Relaxed structures from a DFT study of CH3CHCH2 adsorbed on Mo(321)

They can include metastable forms and reference structures, such as a clean host or a free molecule. Learned potentials proposed many of the starting structures, and made any amorphous part.

A slab (C3H6Mo66), relaxed in rev-vdW-DF2 with the first 30 atoms held:
75
Lattice="9.9571 0 0 -1.9914 11.1768 0 0 0 25" pbc="T T F"
Mo 0 0 6
Mo 7.966 1.863 6
Mo 5.974 3.726 6
Mo 3.983 5.588 6
Mo 1.991 7.451 6
Mo 0 9.314 6
Mo 2.987 0.532 6.841
Mo 0.996 2.395 6.841
Mo 8.961 4.258 6.841
Mo 6.97 6.121 6.841
Mo 4.978 7.983 6.841
Mo 2.987 9.846 6.841
Mo 5.974 1.065 7.683
Mo 3.983 2.927 7.683
Mo 1.991 4.79 7.683
Mo 0 6.653 7.683
Mo 7.966 8.516 7.683
Mo 5.974 10.379 7.683
Mo 8.961 1.597 8.525
Mo 6.97 3.46 8.525
Mo 4.978 5.322 8.525
Mo 2.987 7.185 8.525
Mo 0.996 9.048 8.525
Mo -0.996 10.911 8.525
Mo 3.983 0.266 9.366
Mo 1.991 2.129 9.366
Mo 0 3.992 9.366
Mo 7.966 5.854 9.366
Mo 5.974 7.717 9.366
Mo 3.983 9.58 9.366
Mo 6.996 0.793 10.211
Mo 4.998 2.654 10.211
Mo 3.005 4.516 10.213
Mo 1.007 6.382 10.226
Mo -0.974 8.237 10.216
Mo 6.995 10.106 10.223
Mo 0.04 1.305 11.072
Mo 8.007 3.169 11.067
Mo 6.012 5.034 11.065
Mo 4.021 6.896 11.066
Mo 2.023 8.751 11.069
Mo 0.042 10.607 11.074
Mo 3.026 1.844 11.897
Mo 1.025 3.691 11.908
Mo -0.968 5.577 11.897
Mo 7 7.44 11.888
Mo 5.019 9.298 11.9
Mo 3.027 11.146 11.908
Mo 7.985 0.527 12.78
Mo 6.008 2.376 12.754
Mo 4.017 4.238 12.769
Mo 2.023 6.048 12.754
Mo 0.042 7.979 12.827
Mo 7.982 9.826 12.764
Mo 0.963 1.076 13.491
Mo 8.95 2.965 13.496
Mo 6.957 4.81 13.477
Mo 4.94 6.67 13.482
Mo 2.962 8.476 13.502
Mo 0.985 10.442 13.508
Mo 3.97 1.581 14.225
Mo 1.979 3.398 14.231
Mo 7.844 7.154 14.229
Mo 5.938 9.028 14.231
Mo 3.977 10.911 14.217
Mo 0.059 5.296 14.269
C 0.967 8.573 14.893
C -0.042 7.51 15.33
H 1.978 8.276 15.334
H 0.707 9.548 15.424
H -0.936 8.075 15.743
H 0.995 5.615 16.094
C 0.44 6.562 16.431
H -0.388 6.235 17.075
H 1.222 7.028 17.055

A slab (C3H6Mo66), relaxed in rev-vdW-DF2 with the first 30 atoms held:
75
Lattice="9.9571 0 0 -1.9914 11.1768 0 0 0 25" pbc="T T F"
Mo 0 0 6
Mo 7.966 1.863 6
Mo 5.974 3.726 6
Mo 3.983 5.588 6
Mo 1.991 7.451 6
Mo 0 9.314 6
Mo 2.987 0.532 6.841
Mo 0.996 2.395 6.841
Mo 8.961 4.258 6.841
Mo 6.97 6.121 6.841
Mo 4.978 7.983 6.841
Mo 2.987 9.846 6.841
Mo 5.974 1.065 7.683
Mo 3.983 2.927 7.683
Mo 1.991 4.79 7.683
Mo 0 6.653 7.683
Mo 7.966 8.516 7.683
Mo 5.974 10.379 7.683
Mo 8.961 1.597 8.525
Mo 6.97 3.46 8.525
Mo 4.978 5.322 8.525
Mo 2.987 7.185 8.525
Mo 0.996 9.048 8.525
Mo -0.996 10.911 8.525
Mo 3.983 0.266 9.366
Mo 1.991 2.129 9.366
Mo 0 3.992 9.366
Mo 7.966 5.854 9.366
Mo 5.974 7.717 9.366
Mo 3.983 9.58 9.366
Mo 6.995 0.793 10.217
Mo 5.001 2.657 10.22
Mo 3.008 4.514 10.216
Mo 1.011 6.374 10.22
Mo -0.971 8.247 10.217
Mo 6.994 10.112 10.214
Mo 0.04 1.315 11.071
Mo 8 3.162 11.056
Mo 6.013 5.033 11.075
Mo 4.018 6.886 11.072
Mo 2.025 8.755 11.069
Mo 0.042 10.617 11.067
Mo 3.035 1.843 11.898
Mo 1.017 3.726 11.919
Mo -0.981 5.577 11.884
Mo 7.005 7.45 11.896
Mo 5.016 9.294 11.902
Mo 3.028 11.157 11.903
Mo 8.001 0.518 12.773
Mo 6.006 2.384 12.77
Mo 4.007 4.231 12.784
Mo 2.033 6.103 12.77
Mo 0.027 7.938 12.774
Mo 7.997 9.836 12.772
Mo 0.998 1.087 13.474
Mo 8.975 2.951 13.521
Mo 6.952 4.851 13.454
Mo 4.944 6.687 13.486
Mo 2.957 8.533 13.477
Mo 0.972 10.396 13.487
Mo 3.979 1.552 14.235
Mo 7.923 7.189 14.216
Mo 5.947 9.023 14.226
Mo 3.963 10.886 14.214
Mo 1.996 3.412 14.253
Mo -0.033 5.27 14.342
H 9.064 2.612 15.726
C 9.192 3.721 15.842
C 0.622 4.144 16.098
H 1.353 3.305 16.317
H 0.43 6.308 16.39
H 8.391 4.13 16.471
C 0.828 5.395 16.923
H 1.891 5.6 17.103
H 0.276 5.368 17.878

A slab (C3H6Mo66), relaxed in rev-vdW-DF2 with the first 30 atoms held:
75
Lattice="9.9571 0 0 -1.9914 11.1768 0 0 0 25" pbc="T T F"
Mo 0 0 6
Mo 7.966 1.863 6
Mo 5.974 3.726 6
Mo 3.983 5.588 6
Mo 1.991 7.451 6
Mo 0 9.314 6
Mo 2.987 0.532 6.841
Mo 0.996 2.395 6.841
Mo 8.961 4.258 6.841
Mo 6.97 6.121 6.841
Mo 4.978 7.983 6.841
Mo 2.987 9.846 6.841
Mo 5.974 1.065 7.683
Mo 3.983 2.927 7.683
Mo 1.991 4.79 7.683
Mo 0 6.653 7.683
Mo 7.966 8.516 7.683
Mo 5.974 10.379 7.683
Mo 8.961 1.597 8.525
Mo 6.97 3.46 8.525
Mo 4.978 5.322 8.525
Mo 2.987 7.185 8.525
Mo 0.996 9.048 8.525
Mo -0.996 10.911 8.525
Mo 3.983 0.266 9.366
Mo 1.991 2.129 9.366
Mo 0 3.992 9.366
Mo 7.966 5.854 9.366
Mo 5.974 7.717 9.366
Mo 3.983 9.58 9.366
Mo 6.993 0.798 10.218
Mo 5.002 2.659 10.219
Mo 3.004 4.519 10.22
Mo 1.011 6.378 10.214
Mo -0.981 8.252 10.211
Mo 6.99 10.114 10.215
Mo 0.042 1.307 11.072
Mo 8.009 3.172 11.068
Mo 6.001 5.035 11.063
Mo 4.019 6.891 11.07
Mo 2.03 8.754 11.066
Mo 0.036 10.617 11.067
Mo 8.96 5.588 11.841
Mo 3.022 1.849 11.909
Mo 1.028 3.718 11.92
Mo 6.982 7.456 11.87
Mo 5.014 9.301 11.903
Mo 3.021 11.16 11.903
Mo 7.985 0.515 12.773
Mo 5.996 2.38 12.768
Mo 4.001 4.239 12.783
Mo 1.991 6.095 12.788
Mo 0.004 7.942 12.76
Mo 7.978 9.809 12.777
Mo 6.972 4.834 13.442
Mo 0.967 1.088 13.482
Mo 8.945 2.975 13.481
Mo 4.964 6.695 13.474
Mo 2.952 8.541 13.473
Mo 0.958 10.394 13.47
Mo 3.953 1.572 14.228
Mo 5.968 9.013 14.231
Mo 3.948 10.884 14.217
Mo 1.998 3.406 14.261
Mo -0.008 5.292 14.309
Mo 7.986 7.16 14.302
C -0.794 6.416 16.158
H -0.491 7.462 16.357
C 0.267 5.422 16.473
H 1.967 6.78 16.489
H 8.172 6.174 16.592
H -0.114 4.508 16.948
H 2.347 5.145 17.061
C 1.57 5.927 17.061
H 1.428 6.257 18.108

A slab (C3H6Mo66), relaxed in rev-vdW-DF2 with the first 30 atoms held:
75
Lattice="9.9571 0 0 -1.9914 11.1768 0 0 0 25" pbc="T T F"
Mo 0 0 6
Mo 7.966 1.863 6
Mo 5.974 3.726 6
Mo 3.983 5.588 6
Mo 1.991 7.451 6
Mo 0 9.314 6
Mo 2.987 0.532 6.841
Mo 0.996 2.395 6.841
Mo 8.961 4.258 6.841
Mo 6.97 6.121 6.841
Mo 4.978 7.983 6.841
Mo 2.987 9.846 6.841
Mo 5.974 1.065 7.683
Mo 3.983 2.927 7.683
Mo 1.991 4.79 7.683
Mo 0 6.653 7.683
Mo 7.966 8.516 7.683
Mo 5.974 10.379 7.683
Mo 8.961 1.597 8.525
Mo 6.97 3.46 8.525
Mo 4.978 5.322 8.525
Mo 2.987 7.185 8.525
Mo 0.996 9.048 8.525
Mo -0.996 10.911 8.525
Mo 3.983 0.266 9.366
Mo 1.991 2.129 9.366
Mo 0 3.992 9.366
Mo 7.966 5.854 9.366
Mo 5.974 7.717 9.366
Mo 3.983 9.58 9.366
Mo 6.993 0.798 10.217
Mo 5.001 2.66 10.219
Mo 3.006 4.521 10.219
Mo 1.01 6.38 10.217
Mo -0.98 8.251 10.211
Mo 6.991 10.113 10.217
Mo 0.042 1.309 11.07
Mo 8.009 3.171 11.065
Mo 6.004 5.036 11.066
Mo 4.022 6.892 11.072
Mo 2.03 8.752 11.066
Mo 0.037 10.615 11.068
Mo 8.957 5.589 11.838
Mo 3.022 1.852 11.908
Mo 1.031 3.72 11.918
Mo 6.99 7.454 11.877
Mo 5.013 9.304 11.901
Mo 3.02 11.159 11.904
Mo 7.987 0.517 12.772
Mo 5.997 2.381 12.765
Mo 4.002 4.239 12.784
Mo 1.997 6.091 12.788
Mo -0.002 7.935 12.78
Mo 7.977 9.818 12.769
Mo 6.974 4.83 13.441
Mo 0.969 1.091 13.482
Mo 8.947 2.974 13.476
Mo 4.975 6.693 13.476
Mo 2.95 8.538 13.472
Mo 0.961 10.396 13.469
Mo 3.959 1.574 14.228
Mo 5.946 9.03 14.211
Mo 3.943 10.885 14.22
Mo 1.999 3.403 14.262
Mo -0.01 5.284 14.316
Mo 8.053 7.169 14.33
H -1.434 8.427 15.966
C -0.911 6.239 16.241
C 0.277 5.367 16.464
H 0.211 8.089 16.535
H 8.113 5.771 16.595
C -0.817 7.709 16.611
H 1.193 5.887 16.768
H 0.097 4.449 17.034
H -1.218 7.897 17.62

A slab (C3H6Mo66), relaxed in rev-vdW-DF2 with the first 30 atoms held:
75
Lattice="9.9571 0 0 -1.9914 11.1768 0 0 0 25" pbc="T T F"
Mo 0 0 6
Mo 7.966 1.863 6
Mo 5.974 3.726 6
Mo 3.983 5.588 6
Mo 1.991 7.451 6
Mo 0 9.314 6
Mo 2.987 0.532 6.841
Mo 0.996 2.395 6.841
Mo 8.961 4.258 6.841
Mo 6.97 6.121 6.841
Mo 4.978 7.983 6.841
Mo 2.987 9.846 6.841
Mo 5.974 1.065 7.683
Mo 3.983 2.927 7.683
Mo 1.991 4.79 7.683
Mo 0 6.653 7.683
Mo 7.966 8.516 7.683
Mo 5.974 10.379 7.683
Mo 8.961 1.597 8.525
Mo 6.97 3.46 8.525
Mo 4.978 5.322 8.525
Mo 2.987 7.185 8.525
Mo 0.996 9.048 8.525
Mo -0.996 10.911 8.525
Mo 3.983 0.266 9.366
Mo 1.991 2.129 9.366
Mo 0 3.992 9.366
Mo 7.966 5.854 9.366
Mo 5.974 7.717 9.366
Mo 3.983 9.58 9.366
Mo 6.991 0.788 10.216
Mo 4.994 2.648 10.22
Mo 3.011 4.523 10.216
Mo 1.02 6.385 10.216
Mo -0.971 8.243 10.217
Mo 6.992 10.107 10.219
Mo 0.037 1.307 11.073
Mo 7.999 3.162 11.072
Mo 6.009 5.029 11.07
Mo 4.025 6.891 11.069
Mo 2.03 8.766 11.072
Mo 0.033 10.613 11.053
Mo 5 0.001 11.918
Mo 3 1.854 11.881
Mo 1.034 3.721 11.897
Mo -0.958 5.568 11.902
Mo 7.01 7.431 11.905
Mo 5.023 9.298 11.902
Mo 7.995 0.511 12.777
Mo 6.013 2.371 12.773
Mo 4.011 4.21 12.776
Mo 2.02 6.109 12.772
Mo 0.034 7.969 12.774
Mo 7.995 9.835 12.769
Mo 0.971 1.125 13.449
Mo 8.928 2.963 13.485
Mo 6.94 4.804 13.478
Mo 4.952 6.673 13.487
Mo 2.989 8.538 13.474
Mo 1.008 10.404 13.517
Mo 1.982 3.447 14.222
Mo -0.027 5.301 14.22
Mo 7.944 7.159 14.215
Mo 5.966 9.011 14.232
Mo 3.923 1.541 14.347
Mo 3.972 10.883 14.256
H 1.081 10.056 15.635
C 1.197 11.162 15.845
C 4.596 0.335 16.104
H 3.293 10.617 16.242
H 1.096 0.322 16.356
C 2.099 0.465 16.789
H 4.802 1.054 16.912
H 2.213 1.536 17.025
H 0.148 11.087 17.745

A slab (C3H6Mo66), relaxed in rev-vdW-DF2 with the first 30 atoms held:
75
Lattice="9.9571 0 0 -1.9914 11.1768 0 0 0 25" pbc="T T F"
Mo 0 0 6
Mo 7.966 1.863 6
Mo 5.974 3.726 6
Mo 3.983 5.588 6
Mo 1.991 7.451 6
Mo 0 9.314 6
Mo 2.987 0.532 6.841
Mo 0.996 2.395 6.841
Mo 8.961 4.258 6.841
Mo 6.97 6.121 6.841
Mo 4.978 7.983 6.841
Mo 2.987 9.846 6.841
Mo 5.974 1.065 7.683
Mo 3.983 2.927 7.683
Mo 1.991 4.79 7.683
Mo 0 6.653 7.683
Mo 7.966 8.516 7.683
Mo 5.974 10.379 7.683
Mo 8.961 1.597 8.525
Mo 6.97 3.46 8.525
Mo 4.978 5.322 8.525
Mo 2.987 7.185 8.525
Mo 0.996 9.048 8.525
Mo -0.996 10.911 8.525
Mo 3.983 0.266 9.366
Mo 1.991 2.129 9.366
Mo 0 3.992 9.366
Mo 7.966 5.854 9.366
Mo 5.974 7.717 9.366
Mo 3.983 9.58 9.366
Mo 6.993 0.789 10.209
Mo 4.99 2.657 10.226
Mo 3.006 4.507 10.222
Mo 1.021 6.377 10.224
Mo -0.971 8.243 10.207
Mo 6.989 10.109 10.212
Mo 0.042 1.31 11.068
Mo 8.004 3.173 11.067
Mo 6.005 5.026 11.069
Mo 4.024 6.879 11.08
Mo 2.03 8.755 11.07
Mo 0.042 10.621 11.067
Mo 3.02 1.842 11.91
Mo 1.031 3.704 11.887
Mo -0.958 5.578 11.895
Mo 7.01 7.421 11.912
Mo 5.014 9.297 11.897
Mo 3.026 11.135 11.899
Mo 6.022 2.323 12.743
Mo 8.003 0.521 12.768
Mo 2.006 6.105 12.759
Mo 0.017 7.98 12.78
Mo 7.997 9.833 12.75
Mo 4.013 4.258 12.855
Mo 0.99 1.103 13.498
Mo 8.943 2.946 13.482
Mo 6.939 4.747 13.502
Mo 4.971 6.718 13.513
Mo 2.952 8.538 13.492
Mo 0.978 10.389 13.498
Mo 4.031 1.537 14.23
Mo -0.068 5.327 14.196
Mo 7.956 7.196 14.223
Mo 5.955 9.046 14.216
Mo 3.956 10.874 14.245
Mo 1.971 3.393 14.274
C 4.995 4.836 14.907
C 3.973 3.766 15.337
H 6.011 4.524 15.337
H 4.753 5.796 15.459
H 4.578 2.895 15.754
H 1.856 4.318 16.064
C 2.966 4.201 16.397
H 3.157 5.221 16.766
H 2.931 3.495 17.237
